Relaxed surfaces of Ta2Ni23In4CuTe4 (Amm2)

Miller indices refer to the conventional cell with roughly a = 5.3 Å, b = 5.3 Å, c = 33.8 Å. A slab's termination, or an adsorbate's site, needn't be the most stable one. Unless it was free, the lattice is the bulk crystal's, which may come from another functional.

A (001) slab (1 Cu, 4 In, 23 Ni, 2 Ta and 4 Te atoms), relaxed in r2SCAN with the first 12 atoms held:
34
Lattice="5.2828 0 0 0 5.2807 0 0 0 29.2673" pbc="T T F"
Ni 1.319 1.321 12.741
Ni 3.964 1.321 12.741
Ni 1.319 3.96 12.741
Ni 3.964 3.96 12.741
Ni 0 0 14.458
Ta 2.641 0 14.459
Ta 0 2.64 14.47
Ni 2.641 2.64 14.457
Ni 1.326 1.314 16.178
Ni 3.957 1.314 16.178
Ni 1.326 3.966 16.178
Ni 3.957 3.966 16.178
Te 0 0 7.435
Te 2.641 2.64 7.435
Ni 1.321 1.32 9.06
Ni 3.962 1.32 9.06
Ni 1.321 3.961 9.06
Ni 3.962 3.961 9.06
Ni 0 0 10.908
In 2.641 0 10.87
In 0 2.64 10.868
Ni 2.641 2.64 10.909
Ni 0 0 18.026
In 0 2.64 18.029
Ni 2.641 2.64 18.026
In 2.641 0 18.057
Ni 1.31 1.331 19.852
Ni 3.973 1.331 19.852
Ni 1.31 3.949 19.852
Ni 3.973 3.949 19.852
Cu 2.641 0 21.443
Ni 0 2.64 21.484
Te 0 0 21.723
Te 2.641 2.64 21.723

A (113) slab (3 Cu, 12 In, 69 Ni, 6 Ta and 12 Te atoms), relaxed in r2SCAN with the first 40 atoms held:
102
Lattice="7.4695 0 0 1.8696 17.7776 0 0 0 25.5334" pbc="T T F"
Ni 1.886 3.956 10.927
Ni 5.581 3.955 10.928
Ni 3.735 16.009 10.994
Ni 7.469 16.009 10.995
Ni 3.735 10.297 11.07
Ni 7.468 10.299 11.062
Cu 7.468 5.647 11.489
Ni 3.733 5.805 11.542
Ni 1.867 17.644 11.53
Ni 5.602 17.64 11.544
In 1.867 12.015 11.636
In 5.601 12.017 11.637
Ni 1.865 1.598 12.113
Ni 5.6 1.598 12.112
Ni 3.732 13.791 12.226
Ni 7.471 13.791 12.225
Te 3.733 8.181 12.331
Te 7.468 8.197 12.336
Ni 3.733 3.373 12.681
Ni 7.466 3.361 12.719
Ni 1.87 9.71 12.839
Ni 5.597 9.71 12.837
Ta 1.867 15.432 12.771
Ta 5.601 15.422 12.767
Te 1.865 4.993 13.24
Te 5.6 4.996 13.241
Ni 3.742 17.053 13.309
Ni 7.461 17.054 13.309
Ni 3.733 11.464 13.421
Ni 7.468 11.465 13.421
In 7.466 1.044 13.896
In 3.732 1.077 13.907
Ni 1.867 13.203 13.996
Ni 5.6 13.202 14
Ni 1.844 2.778 14.473
Ni 5.619 2.779 14.471
Ni 3.733 14.832 14.539
Ni 7.468 14.832 14.539
Ni 3.732 9.123 14.607
Ni 7.468 9.12 14.614
Ni 7.463 17.216 7.699
Te 1.77 5.114 7.844
Ni 7.472 11.621 7.815
Ni 3.735 11.708 7.817
In 1.836 13.399 7.887
In 5.634 13.369 7.905
Ni 3.7 1.006 8.206
Ni 7.479 1.01 8.226
Ni 5.592 2.607 8.709
Ni 1.847 2.677 8.678
Te 3.691 9.403 8.716
Te 7.536 9.319 8.756
Ni 7.465 14.899 8.845
Ni 3.739 14.812 8.929
Ni 7.917 6.86 9.242
Ta 1.873 16.574 9.238
Ta 5.593 16.582 9.245
Ni 7.399 4.416 9.265
Ni 3.654 4.472 9.3
Ni 5.617 10.898 9.279
Ni 1.862 10.994 9.272
Te 5.53 6.011 9.362
Cu 2.898 6.896 9.464
Ni 1.862 0.404 9.755
Ni 5.598 0.424 9.838
Ni 7.464 12.682 9.923
Ni 3.741 12.65 9.95
In 3.72 2.202 10.414
In 7.474 2.212 10.437
Ni 1.858 14.356 10.479
Ni 5.613 14.363 10.479
In 1.871 10.854 15.108
In 5.594 10.851 15.108
Ni 1.855 16.481 15.059
Ni 5.611 16.482 15.052
Cu 3.726 4.448 15.215
Ni 7.47 4.578 15.264
Ni 1.87 0.39 15.574
Ni 5.593 0.364 15.596
Ni 7.467 12.632 15.704
Ni 3.734 12.654 15.787
Te 7.47 7.065 16.129
Te 3.728 7.144 16.211
Ni 7.467 2.023 16.267
Ni 3.731 2.076 16.291
Ta 1.871 14.26 16.298
Ta 5.595 14.264 16.295
Ni 5.631 8.646 16.35
Ni 1.832 8.655 16.358
Ni 3.735 16.01 16.604
Ni 7.467 15.942 16.688
Ni 3.733 10.382 16.81
Ni 7.466 10.412 16.815
Te 5.651 3.625 16.94
Te 1.815 3.603 16.967
Ni 1.872 12.041 17.324
Ni 5.593 12.045 17.323
Ni 1.864 1.259 17.725
Ni 5.6 1.295 17.731
In 1.853 17.361 17.69
In 5.616 17.373 17.683
Ni 7.468 13.638 17.838

A (104) slab (3 Cu, 12 In, 69 Ni, 6 Ta and 12 Te atoms), relaxed in r2SCAN with the first 38 atoms held:
102
Lattice="5.2807 0 0 2.6403 19.907 0 0 0 28.1968" pbc="T T F"
Ni 2.64 0.2 11.773
In 5.281 0.23 11.792
Ni 3.966 17.855 11.927
Ni 6.595 17.855 11.927
Ni 2.64 15.698 12.129
Ta 5.281 15.7 12.13
Ni 3.96 13.541 12.338
Ni 6.602 13.541 12.338
In 2.64 11.255 12.463
Ni 5.281 11.289 12.484
Ni 1.317 9.022 12.621
Ni 3.964 9.022 12.621
Te 2.64 6.969 12.896
Te 2.64 3.234 13.673
Ni 5.281 3.431 13.796
Ni 1.307 1.086 13.869
Ni 3.974 1.086 13.869
Ni 2.64 18.705 14.012
In 5.281 18.765 14.049
Ni 3.966 16.459 14.157
Ni 6.595 16.459 14.157
Ta 2.64 14.307 14.374
Ni 5.281 14.296 14.368
Ni 3.96 12.141 14.574
Ni 6.602 12.141 14.574
Ni 2.64 9.887 14.723
In 5.281 9.855 14.703
Ni 1.317 7.618 14.863
Ni 3.964 7.618 14.863
Te 5.281 5.553 15.126
Te 5.281 1.83 15.911
Cu 2.64 1.888 15.947
Ni 3.947 19.576 16.133
Ni 6.614 19.576 16.133
In 2.64 17.333 16.269
Ni 5.281 17.303 16.25
Ni 3.966 15.051 16.405
Ni 6.595 15.051 16.405
Ni 1.235 0.494 7.675
Ni 4.046 0.494 7.675
In 2.64 14.065 7.651
Ni 2.64 18.328 7.743
Ta 5.281 18.382 7.829
Ni 3.977 16.252 7.951
Ni 6.585 16.252 7.951
Te 2.64 9.969 8.204
Ni 4.006 12.01 8.228
Ni 6.555 12.01 8.228
Ni 5.281 14.164 8.201
Te 2.64 5.78 8.679
Ni 1.237 3.862 9.44
Ni 4.044 3.862 9.44
In 2.64 1.715 9.465
Ni 5.281 6.133 9.466
Ni 5.281 1.624 9.559
Ni 3.993 19.222 9.762
Ni 6.568 19.222 9.762
Ni 5.281 17.034 9.933
Ta 2.64 17.068 9.892
Ni 3.925 14.886 10.12
Ni 6.637 14.886 10.12
Ni 2.64 12.708 10.246
Ni 3.924 10.414 10.322
Ni 6.637 10.414 10.322
In 5.281 12.628 10.309
Te 5.281 8.38 10.579
Cu 2.64 4.888 11.279
Te 5.281 4.618 11.478
Ni 1.335 2.479 11.648
Ni 3.945 2.479 11.648
Ni 2.64 12.9 16.603
Ta 5.281 12.904 16.629
Ni 3.959 10.757 16.771
Ni 6.602 10.757 16.771
In 2.64 8.455 16.906
Ni 5.281 8.457 16.953
Ni 1.283 6.237 17.123
Ni 3.998 6.237 17.123
Te 2.64 4.181 17.374
Te 2.64 0.318 18.302
Ni 5.281 0.737 18.294
In 5.281 15.951 18.421
Ni 3.889 18.197 18.41
Ni 6.672 18.197 18.41
Ni 2.64 15.832 18.461
Ni 3.89 13.675 18.641
Ni 6.672 13.675 18.641
Ta 2.64 11.468 18.72
Ni 5.281 11.528 18.786
Ni 1.289 9.388 18.894
Ni 3.992 9.388 18.894
Ni 2.64 7.079 19.073
Ni 1.289 4.889 19.235
Ni 3.991 4.889 19.235
In 5.281 7.157 19.429
Te 5.281 2.856 19.739
Ni 5.281 13.346 20.541
Cu 5.281 17.552 20.465
Ni 3.997 15.387 20.566
Ni 6.565 15.387 20.566
Te 2.64 17.548 20.615
In 2.64 13.276 21.151

A (113) slab (3 Cu, 12 In, 69 Ni, 6 Ta and 12 Te atoms), relaxed in r2SCAN with the first 43 atoms held:
102
Lattice="7.4695 0 0 1.8696 17.7776 0 0 0 27.7117" pbc="T T F"
In 1.862 8.487 11.569
In 5.597 8.484 11.568
Ni 3.73 15.845 12.044
Ni 7.465 15.845 12.045
Ni 3.731 10.26 12.157
Ni 7.462 10.26 12.158
Te 3.729 4.666 12.268
Te 7.464 4.651 12.263
Ni 1.864 17.62 12.613
Ta 1.862 11.891 12.699
Ta 5.597 11.902 12.703
Ni 5.597 17.608 12.651
Ni 1.858 6.179 12.77
Ni 5.6 6.179 12.771
Te 1.861 1.465 13.173
Te 5.595 1.463 13.172
Ni 3.722 13.523 13.241
Ni 7.472 13.523 13.241
Ni 3.729 7.934 13.353
Ni 7.464 7.933 13.353
In 1.862 15.324 13.839
In 5.597 15.29 13.828
Ni 1.861 9.671 13.932
Ni 5.597 9.672 13.928
Ni 3.749 17.026 14.403
Ni 7.444 17.025 14.405
Ni 3.729 5.589 14.546
Ni 7.462 5.592 14.539
Ni 3.729 11.301 14.471
Ni 7.464 11.301 14.471
Cu 7.462 0.939 14.966
Ni 3.727 1.097 15.018
Ni 1.861 12.937 15.006
Ni 5.596 12.932 15.021
In 1.861 7.307 15.113
In 5.595 7.31 15.113
Ni 3.729 14.668 15.589
Ni 7.464 14.668 15.589
Ni 3.726 9.083 15.703
Ni 7.465 9.084 15.702
Te 3.727 3.474 15.807
Te 7.462 3.489 15.812
Ni 5.597 16.443 16.157
Ni 3.728 8.477 7.668
Ni 7.466 8.482 7.67
In 1.864 10.168 7.693
In 5.595 10.164 7.697
Te 3.729 6.166 8.526
Te 7.465 6.17 8.523
Ni 3.729 11.432 8.854
Ni 7.465 11.428 8.854
Ni 1.862 7.704 9.109
Ni 5.597 7.702 9.107
Ta 1.862 13.077 9.281
Ta 5.598 13.07 9.272
Ni 3.729 9.23 9.877
Ni 7.464 9.229 9.879
Ni 3.74 14.657 9.941
Ni 7.455 14.658 9.941
In 1.863 16.484 10.077
In 5.597 16.534 10.104
Ni 1.862 10.867 10.408
Ni 5.597 10.87 10.411
Ni 3.729 6.791 10.937
Ni 7.465 6.786 10.936
Ni 1.825 0.285 10.999
Ni 5.631 0.284 10.997
Ni 3.73 12.497 10.979
Ni 7.464 12.497 10.978
Cu 3.728 1.902 11.238
Ni 1.862 14.126 11.502
Ni 5.597 14.128 11.494
Ni 7.462 2.187 11.663
Ni 1.866 5.004 16.201
Ni 5.589 5.003 16.197
Ta 5.596 10.687 16.243
Ta 1.861 10.692 16.251
Ni 1.862 16.436 16.273
Ni 3.705 12.346 16.74
Ni 7.487 12.346 16.741
Ni 3.729 6.823 16.78
Ni 7.462 6.819 16.777
Te 1.876 0.203 16.896
Te 5.579 0.203 16.897
In 5.596 14.062 17.256
Ni 1.86 8.513 17.354
Ni 5.596 8.53 17.36
In 1.861 14.094 17.428
Ni 3.704 10.159 17.905
Ni 7.488 10.16 17.904
Ni 3.781 15.738 17.976
Ni 7.412 15.738 17.977
Ni 5.595 11.719 18.4
Ni 1.861 11.767 18.493
Cu 5.596 17.152 18.636
Ni 3.856 13.208 19.019
Ni 7.336 13.208 19.019
Ni 1.862 15.878 19.344
Ni 5.596 14.967 19.563
Ni 1.861 13.552 20.137
Te 3.631 15.083 20.909
Te 7.561 15.085 20.908

A (211) slab (5 Cu, 20 In, 115 Ni, 10 Ta and 20 Te atoms), relaxed in r2SCAN with the first 61 atoms held:
170
Lattice="11.8089 0 0 -2.3614 16.9131 0 0 0 26.4664" pbc="T T F"
Ni 3.545 0.499 11.235
Ta 9.449 0.486 11.236
Ni -0.586 5.923 11.444
Ni 5.32 5.924 11.448
In 7.088 13.837 11.486
Ni 1.184 13.872 11.483
Ni 5.316 2.253 11.706
Ni 11.219 2.252 11.703
Ni 7.088 10.07 11.749
Te 1.184 10.304 11.733
Te 7.088 7.571 11.924
Ni 2.958 15.736 11.937
Ni 8.867 15.736 11.947
Ni 7.088 4.121 12.166
In 1.184 4.158 12.163
Ni 2.95 12.056 12.222
Ni 8.841 12.054 12.195
Ta 1.184 0.579 12.414
Ni 7.088 0.581 12.414
Ni 2.953 6.006 12.629
Ni 8.856 6.006 12.625
In -1.178 13.885 12.666
Ni 4.727 13.955 12.661
Ni 2.957 2.335 12.884
Ni 8.859 2.335 12.881
Cu -1.178 10.318 12.916
Te 4.727 10.383 12.911
Te 10.631 7.638 13.104
Ni 0.586 15.819 13.121
Ni 6.495 15.819 13.13
In 4.727 4.243 13.341
Ni 10.631 4.203 13.344
Ni 0.612 12.138 13.388
Ni 6.504 12.136 13.361
Ta 4.727 0.651 13.593
Ni 10.631 0.664 13.592
Ni 0.598 6.089 13.804
Ni 6.5 6.088 13.801
In 2.365 14.002 13.842
Ni 8.27 14.037 13.84
Ni 0.594 2.418 14.063
Ni 6.497 2.417 14.06
Ni 2.365 10.235 14.106
Te 8.27 10.469 14.089
Te 2.365 7.736 14.281
Ni -1.765 15.901 14.294
Ni 4.144 15.901 14.303
Ni 2.365 4.286 14.522
In 8.27 4.323 14.52
Ni 4.118 12.219 14.552
Ni 10.036 12.221 14.578
Ni 2.365 0.746 14.77
Ta 8.27 0.744 14.77
Ni 4.133 6.171 14.982
Ni 10.039 6.171 14.986
In 5.908 14.05 15.023
Ni 0.004 14.12 15.018
Ni 4.137 2.5 15.237
Ni 10.043 2.5 15.241
Te 0.004 10.548 15.268
Cu 5.908 10.483 15.273
Te 2.746 11.794 6.684
Ni 4.403 2.507 7.329
In 10.522 3.638 7.358
Ni 5.965 4.254 7.48
Te 7.7 6.022 7.738
Cu 8.327 10.91 7.742
Ni 6.262 12.098 7.689
In 8.298 13.664 7.834
Ni 4.766 0.224 7.914
Ni 0.638 11.601 7.917
Ta 10.587 0.283 8.008
Ni 0.438 5.356 8.06
Ni 2.459 13.8 8.061
Ni 6.535 1.994 8.294
In 2.423 3.814 8.31
Ni 0.5 2.004 8.371
Ni 8.251 3.698 8.61
Ni 4.128 15.504 8.604
Ni -1.904 15.553 8.63
Ni 4.091 11.885 8.699
Ni -1.626 11.924 8.781
Ta 2.451 0.331 8.936
Ni 8.295 0.348 8.937
In 0.035 13.861 8.865
Ni 9.922 5.638 8.965
Ni 4.141 5.517 9.08
Te 5.894 10.174 9.144
Ni 5.895 13.843 9.174
Ni 10.028 2.113 9.425
Te -0.114 7.361 9.354
Ni 4.08 2.12 9.514
Ni -0.053 9.952 9.481
Ni 7.644 15.545 9.614
Ni 1.766 15.558 9.68
Ni 7.659 11.947 9.835
Ni 0.007 3.897 9.857
In 5.939 3.98 9.901
Ni 1.745 11.908 9.899
Ni 0.005 0.435 10.105
Ta 5.914 0.423 10.092
Ni 1.736 5.747 10.135
Ni 7.697 5.862 10.239
Cu 3.48 10.127 10.345
Ni 9.477 13.788 10.303
Te 9.417 10.235 10.399
In 3.564 13.72 10.371
Ni 1.792 2.174 10.519
Ni 7.71 2.169 10.578
Te 3.516 7.385 10.574
Ni -0.572 15.655 10.767
Ni 5.333 15.661 10.819
Ni 3.508 4.03 10.994
In 9.441 4.118 10.986
Ni 5.342 11.906 10.986
Ni -0.559 12.03 10.984
Ni 1.766 15.948 15.445
Ni 7.661 15.975 15.419
Te 5.953 7.783 15.48
In -0.01 4.388 15.661
Ni 5.927 4.394 15.725
Ni 1.744 12.328 15.745
Ni 7.697 12.28 15.768
Ta 0.018 0.834 15.939
Ni 5.909 0.808 15.913
Ni 3.566 14.239 16.144
In 9.425 14.198 16.146
Ni 1.718 6.239 16.152
Ni 7.764 6.217 16.192
Ni 1.828 2.628 16.334
Ni 7.645 2.597 16.363
Ni 9.354 10.438 16.545
Ni -0.585 16.037 16.591
Ni 5.304 16.041 16.601
Te 3.41 10.593 16.672
Ni 9.454 4.384 16.83
Te 9.564 7.902 16.802
Ni -0.687 12.377 16.84
Ni 5.402 12.354 16.934
Ni 9.478 0.9 17.005
Ta 3.529 0.876 17.053
In 3.641 4.658 17.061
Ni 7.117 14.259 17.34
Ni 5.331 2.632 17.438
Ni -0.627 6.147 17.383
Ni 5.649 6.303 17.421
Ni 11.2 2.659 17.503
Ni 3.432 7.351 17.49
Ni 5.354 9.205 17.453
In 1.173 14.218 17.51
Ni 3.004 16.119 17.681
Ni 8.847 16.163 17.74
Ni 1.188 4.319 17.95
Te 7.182 10.894 17.913
Ni 3.174 12.692 17.852
Ni 8.966 12.518 17.98
Ni 1.141 1.028 18.125
Ta 7.136 0.985 18.112
Cu 1.115 11.497 18.107
In 7.049 4.382 18.316
Ni 8.938 6.085 18.32
Ni 8.935 2.649 18.447
Ni -1.232 14.529 18.422
Ni 2.941 2.653 18.509
In 4.855 14.386 18.646
Te 1.349 6.682 18.702
Ni 6.563 16.283 18.661
Ni 0.458 16.324 18.783
Te 5.023 7.657 19.346
Te -0.911 12.316 19.493

A (104) slab (3 Cu, 12 In, 69 Ni, 6 Ta and 12 Te atoms), relaxed in r2SCAN with the first 34 atoms held:
102
Lattice="5.2807 0 0 2.6403 19.907 0 0 0 27.5471" pbc="T T F"
Te 5.281 1.83 11.927
Cu 2.64 1.888 11.964
Ni 3.947 19.576 12.15
Ni 6.614 19.576 12.15
In 2.64 17.333 12.286
Ni 5.281 17.303 12.267
Ni 3.966 15.051 12.421
Ni 6.595 15.051 12.421
Ni 2.64 12.894 12.623
Ta 5.281 12.896 12.624
Ni 3.96 10.737 12.833
Ni 6.602 10.737 12.833
In 2.64 8.451 12.957
Ni 5.281 8.485 12.978
Ni 1.317 6.219 13.115
Ni 3.964 6.219 13.115
Te 2.64 4.165 13.39
Te 2.64 0.431 14.168
Ni 5.281 0.627 14.291
Ni 3.947 18.19 14.363
Ni 6.614 18.19 14.363
Ni 2.64 15.901 14.506
In 5.281 15.961 14.543
Ni 3.966 13.655 14.651
Ni 6.595 13.655 14.651
Ta 2.64 11.503 14.868
Ni 5.281 11.493 14.862
Ni 1.321 9.337 15.068
Ni 3.96 9.337 15.068
Ni 2.64 7.084 15.217
In 5.281 7.052 15.197
Ni 1.317 4.814 15.357
Ni 3.964 4.814 15.357
Te 5.281 2.75 15.62
Te 5.281 4.319 7.034
Cu 2.64 4.632 7.434
In 5.281 0.104 7.603
Ni 1.353 2.332 7.725
Ni 3.928 2.332 7.725
Ni 2.64 0.191 7.928
Ni 3.939 17.775 8.119
Ni 6.622 17.775 8.119
In 2.64 11.312 8.154
Ni 2.64 15.647 8.25
Ta 5.281 15.659 8.291
Ni 3.979 13.514 8.426
Ni 6.582 13.514 8.426
Te 2.64 7.167 8.629
Ni 1.275 9.232 8.692
Ni 4.006 9.232 8.692
Ni 5.281 11.396 8.684
Ni 5.281 3.545 9.612
Te 2.64 3.246 9.664
Ni 1.277 1.082 9.881
Ni 4.004 1.082 9.881
Ni 2.64 18.732 10.047
In 5.281 18.762 10.102
Ni 3.985 16.437 10.228
Ni 6.577 16.437 10.228
Ta 2.64 14.293 10.37
Ni 5.281 14.271 10.415
Ni 3.928 12.11 10.607
Ni 6.633 12.11 10.607
Ni 2.64 9.931 10.73
Ni 1.369 7.631 10.78
Ni 3.912 7.631 10.78
In 5.281 9.836 10.788
Te 5.281 5.621 11.07
Te 2.64 18.882 16.461
Cu 5.281 18.918 16.583
In 2.64 14.551 16.689
Ni 3.985 16.774 16.714
Ni 6.577 16.774 16.714
Ni 5.281 14.479 16.774
Ni 3.993 12.288 16.878
Ni 6.569 12.288 16.878
Ni 2.64 10.125 17.074
Ta 5.281 10.108 17.126
Ni 1.34 7.959 17.257
Ni 3.94 7.959 17.257
In 2.64 5.648 17.402
Ni 5.281 5.66 17.45
Ni 1.285 3.424 17.617
Ni 3.996 3.424 17.617
Te 2.64 1.361 17.883
Ni 2.64 13.029 18.808
Ni 3.878 15.253 18.788
Ni 6.683 15.253 18.788
Te 5.281 17.285 18.944
Ni 2.64 17.7 18.861
Ni 3.942 10.902 19.063
Ni 6.619 10.902 19.063
Ta 2.64 8.743 19.19
Ni 5.281 8.752 19.238
In 5.281 13.147 19.285
Ni 1.298 6.616 19.381
Ni 3.982 6.616 19.381
Ni 2.64 4.27 19.566
Ni 1.283 2.086 19.732
Ni 3.997 2.086 19.732
In 5.281 4.377 19.911
Te 5.281 0.041 20.221

A (015) slab (3 Cu, 12 In, 69 Ni, 6 Ta and 12 Te atoms), relaxed in r2SCAN with the first 34 atoms held:
102
Lattice="5.2828 0 0 0 21.423 0 0 0 25.7805" pbc="T T F"
Ni 1.319 4.794 11.609
Ni 3.964 4.794 11.609
Ni 0 2.527 11.711
In 2.641 2.556 11.688
Te 2.641 6.865 11.669
Ni 1.319 0.27 11.799
Ni 3.964 0.27 11.799
Ni 1.326 17.355 11.834
Ni 3.957 17.355 11.834
Ta 0 19.518 11.826
Ni 2.641 19.528 11.818
Ni 0 15.107 11.925
Ni 1.306 12.817 12.023
Ni 3.977 12.817 12.023
In 2.641 15.051 11.968
Te 2.641 10.662 12.05
Ni 0 10.477 12.195
Ni 1.319 6.425 13.693
Ni 3.964 6.425 13.693
Te 0 8.505 13.738
In 0 4.185 13.766
Ni 2.641 4.153 13.791
Ni 1.319 1.898 13.88
Ni 3.964 1.898 13.88
Ni 1.326 18.99 13.923
Ni 3.957 18.99 13.923
Ni 0 21.155 13.898
Ta 2.641 21.154 13.899
In 0 16.706 14.026
Ni 2.641 16.734 14.005
Te 0 12.287 14.131
Ni 1.306 14.461 14.124
Ni 3.977 14.461 14.124
Cu 2.641 12.235 14.172
In 2.641 20.594 7.201
Te 2.641 3.323 7.317
Te 2.641 7.673 7.318
Ni 1.285 1.288 7.554
Ni 3.998 1.288 7.554
In 2.641 11.893 7.576
Ni 1.301 18.442 7.701
Ni 3.982 18.442 7.701
Ni 1.355 14.185 7.841
Ni 3.928 14.185 7.841
Ta 0 16.295 7.808
Ni 2.641 16.313 7.759
Ni 0 20.565 7.751
Ni 1.273 9.689 7.909
Ni 4.01 9.689 7.909
Ni 0 11.859 7.901
Ni 0 7.392 8.16
Ni 1.351 3.153 9.469
Ni 3.932 3.153 9.469
Te 0 5.219 9.501
Ni 2.641 0.85 9.638
In 0 0.944 9.684
Ta 2.641 17.9 9.715
Ni 1.354 20.092 9.733
Ni 3.929 20.092 9.733
Cu 2.641 8.763 9.822
Ni 1.304 15.753 9.817
Ni 3.979 15.753 9.817
Ni 0 17.924 9.765
Ni 1.361 11.212 9.948
Ni 3.922 11.212 9.948
In 0 13.446 9.905
Ni 2.641 13.456 9.864
Te 0 9.084 9.995
In 2.641 5.811 15.807
Ni 1.279 8.036 15.798
Ni 4.004 8.036 15.798
Te 2.641 10.104 15.837
Ni 1.339 3.506 15.905
Ni 3.944 3.506 15.905
Ni 0 5.806 15.855
Ni 2.641 1.338 15.951
Ta 0 1.352 16.004
In 2.641 18.278 16.049
Ni 1.295 20.584 15.99
Ni 3.988 20.584 15.99
Ni 0 18.424 16.079
Ni 1.245 16.055 16.225
Ni 4.038 16.055 16.225
Te 2.641 13.971 16.301
Ni 0 13.654 16.493
Ni 2.641 7.398 17.821
Ni 1.295 9.577 17.764
Ni 3.988 9.577 17.764
Ta 2.641 2.975 17.917
Ni 1.296 5.085 17.879
Ni 3.987 5.085 17.879
Ni 1.357 0.833 18.019
Ni 3.926 0.833 18.019
Ni 0 2.953 17.955
Ni 2.641 20.117 17.981
Te 0 11.64 18.074
In 0 7.343 18.194
Ni 1.3 18.021 18.169
Ni 3.983 18.021 18.169
Cu 2.641 16.036 18.271
Te 0 15.886 18.525
In 0 20.155 18.551

A (111) slab (3 Cu, 12 In, 69 Ni, 6 Ta and 12 Te atoms), relaxed in r2SCAN with the first 34 atoms held:
102
Lattice="7.4695 0 0 -1.8666 16.9749 0 0 0 25.5618" pbc="T T F"
Ni -0.005 10.375 11.162
Ni 3.732 10.374 11.17
In 1.864 12.172 11.365
In 5.598 12.175 11.365
Ni -0.002 14.032 11.57
Ni 3.729 14.032 11.571
Ta 5.598 15.74 11.76
Ta 1.864 15.751 11.761
Ni 1.855 0.474 11.949
Ni 5.605 0.474 11.949
In 3.73 2.326 12.154
In -0.004 2.36 12.158
Ni 1.883 4.143 12.354
Ni 5.578 4.142 12.356
Cu -0.004 5.914 12.551
Ni 3.73 6.079 12.569
Te -0.004 8.584 12.847
Te 3.73 8.568 12.845
Ni 1.867 10.169 13.023
Ni 5.594 10.169 13.021
Ni -0.004 12.007 13.225
Ni 3.73 12.006 13.225
Ni 1.864 13.827 13.425
Ni 5.597 13.827 13.429
Ni -0.004 15.533 13.616
Ni 3.73 15.533 13.616
Ni -0.006 0.27 13.797
Ni 3.73 0.268 13.813
Ni 1.862 2.085 14.006
Ni 5.597 2.084 14.006
Ni -0.006 3.935 14.231
Ni 3.73 3.939 14.191
Te 1.862 5.64 14.399
Te 5.597 5.643 14.4
In 1.838 12.852 7.368
In 5.624 12.859 7.36
Ni -0.007 11.121 7.634
Ni 3.734 11.195 7.629
In -0.002 2.601 8.147
Ni 3.731 14.436 8.113
Ni -0.005 14.471 8.113
In 3.727 2.741 8.198
Ta 1.872 16.154 8.164
Ta 5.591 16.168 8.176
Ni 1.888 0.869 8.487
Ni 5.573 0.876 8.487
Cu 3.73 5.686 8.478
Ni 1.745 4.354 8.77
Ni 5.714 4.35 8.768
Te -0.004 9.025 8.97
Te 3.731 9.123 8.955
Ni -0.003 6.447 9.054
Ni 1.848 10.715 9.209
Ni 5.614 10.717 9.211
Ni -0.004 12.486 9.55
Ni 3.731 12.483 9.569
Ni 5.597 14.247 9.743
Ni 1.865 14.25 9.746
Ni -0.004 15.959 9.957
Ni 3.731 15.957 9.95
Ni -0.005 0.694 10.123
Ni 3.731 0.698 10.114
Ni 1.852 2.486 10.307
Ni 5.608 2.485 10.308
Ni 3.73 4.25 10.465
Ni -0.005 4.291 10.468
Te 5.542 6.048 10.577
Te 1.92 6.051 10.579
Ni 3.729 9.873 14.95
Ni -0.003 9.863 14.954
In 1.863 11.726 15.032
In 5.597 11.722 15.03
Ni -0.007 13.584 15.256
Ni 3.733 13.581 15.26
Ta 1.864 15.316 15.501
Ta 5.597 15.329 15.505
Ni 1.866 0.087 15.641
Ni 5.592 0.088 15.641
In -0.005 1.929 15.781
In 3.729 1.949 15.775
Ni 1.851 3.773 16.085
Ni 5.608 3.773 16.084
Cu 3.73 5.558 16.556
Ni -0.005 5.561 16.669
Ni 1.832 9.795 16.707
Ni 5.629 9.792 16.706
Ni -0.006 11.627 16.785
Ni 3.731 11.615 16.791
Te -0.004 8.185 16.878
Te 3.73 8.286 16.941
Ni 1.863 13.382 16.98
Ni 5.597 13.381 16.976
Ni -0.012 15.129 17.19
Ni 3.737 15.133 17.191
Ni 1.862 16.891 17.362
Ni 5.599 16.917 17.377
Ni 1.893 1.651 17.555
Ni 5.565 1.651 17.555
Ni 3.729 3.367 17.835
Ni -0.006 3.146 17.943
Te 1.784 4.712 18.467
Te 5.674 4.713 18.466
